Relaxed crystal structures

Ta5Nb5Mo2 (C2/m), relaxed in r2SCAN:
{"group": "C2/m", "cell": {"a": 13.818, "b": 4.648, "c": 7.974, "beta": 124.62}, "sites": [["Ta", "2a", 0, 0, 0], ["Ta", "4i", 0.0847, 0, 0.7444], ["Ta", "4i", 0.2502, 0, 0.2546], ["Nb", "2d", 0, 0.5, 0.5], ["Nb", "4i", 0.3382, 0, 0.0031], ["Nb", "4i", 0.4112, 0, 0.7396], ["Mo", "4i", 0.1665, 0, 0.4991]]}

HfNb2Mo (F-43m), relaxed in r2SCAN:
{"group": "F-43m", "cell": {"a": 6.611}, "sites": [["Hf", "4a", 0, 0, 0], ["Nb", "4b", 0.5, 0.5, 0.5], ["Mo", "4c", 0.25, 0.25, 0.25], ["Nb", "4d", 0.75, 0.75, 0.75]]}

Ta5Nb5Mo2 (P4/mmm), relaxed in r2SCAN:
{"group": "P4/mmm", "cell": {"a": 3.264, "c": 19.765}, "sites": [["Ta", "1a", 0, 0, 0], ["Mo", "2h", 0.5, 0.5, 0.0814], ["Ta", "2g", 0, 0, 0.159], ["Ta", "2h", 0.5, 0.5, 0.2467], ["Nb", "2g", 0, 0, 0.3313], ["Nb", "2h", 0.5, 0.5, 0.4146], ["Nb", "1b", 0, 0, 0.5]]}
